Relaxed point defects in Ti4Zr5N10 (P-1)

Each is one defect in a periodic cell, named by the atoms that it adds and removes. Nearby atoms may have rearranged, and its site needn't be the most stable one. Unless it was free, the lattice is the bulk crystal's, which may come from another functional.

One interstitial He atom (HeN10Ti4Zr5), relaxed in r2SCAN with the lattice free:
20
Lattice="5.4606 -0.0163 0.0002 3.6405 5.9311 -0.0935 8.1719 13.6954 6.4767" pbc="T T T"
He 3.674 5.875 -0.05
Zr 4.585 2.901 -0.007
N 7.182 6.931 0.56
N 2.695 3.927 0.765
Ti 6.356 5.043 1.239
Zr 5.367 7.952 1.219
N 9.105 9.146 1.962
N 4.63 6.036 2.061
Zr 8.18 7.123 2.501
Ti 7.321 10.15 2.503
N 10.95 11.171 3.206
N 6.395 8.325 3.255
Ti 10.023 9.346 3.959
Zr 9.165 12.373 3.959
N 12.714 13.461 4.401
N 8.239 10.351 4.499
Zr 11.976 11.545 5.242
Ti 10.989 14.454 5.222
N 14.649 15.569 5.696
N 10.161 12.566 5.901
